Relaxed structures from a DFT study of gaseous Rh(N2); name: (dinitrogen)rhodium

They can include metastable forms and fragments. An ion may have rearranged or come apart. Learned potentials proposed many of the starting structures.

The neutral form of Rh(N2) (2 N and 1 Rh atoms, doublet), relaxed in ωB97X-D3(BJ):
3
pbc="F F F"
Rh 1.356 -0.445 -0.831
N -0.226 0.074 0.138
N -1.13 0.37 0.692

The cation of Rh(N2) (2 N and 1 Rh atoms, charge +1, triplet), relaxed in ωB97X-D3(BJ):
3
pbc="F F F"
Rh 1.461 -0.479 -0.892
N -0.283 0.093 0.172
N -1.178 0.386 0.72

The anion of Rh(N2) (2 N and 1 Rh atoms, charge -1, singlet), relaxed in ωB97X-D3(BJ):
3
pbc="F F F"
Rh 1.288 -0.432 -0.797
N -0.186 0.063 0.115
N -1.102 0.37 0.682
